Relaxed crystal structures

BeSc28Zr4N32 (P-43m), no spin, relaxed in r2SCAN:
{"group": "P-43m", "cell": {"a": 9.057}, "sites": [["Be", "1a", 0, 0, 0], ["Zr", "4e", 0.1445, 0.1445, 0.1445], ["Sc", "4e", 0.6244, 0.6244, 0.6244], ["Sc", "12i", 0.1267, 0.1267, 0.6225], ["Sc", "12i", 0.3806, 0.3806, 0.127], ["N", "4e", 0.8863, 0.8863, 0.8863], ["N", "4e", 0.376, 0.376, 0.376], ["N", "12i", 0.1268, 0.1268, 0.3779], ["N", "12i", 0.3737, 0.3737, 0.8753]]}

Sc7ZrN8 (P-43m), no spin, relaxed in r2SCAN:
{"group": "P-43m", "cell": {"a": 9.015}, "sites": [["Zr", "4e", 0.1283, 0.1283, 0.1283], ["Sc", "4e", 0.6243, 0.6243, 0.6243], ["Sc", "12i", 0.1271, 0.1271, 0.6224], ["Sc", "12i", 0.3771, 0.3771, 0.1258], ["N", "4e", 0.8756, 0.8756, 0.8756], ["N", "4e", 0.3751, 0.3751, 0.3751], ["N", "12i", 0.1251, 0.1251, 0.3735], ["N", "12i", 0.375, 0.375, 0.8749]]}
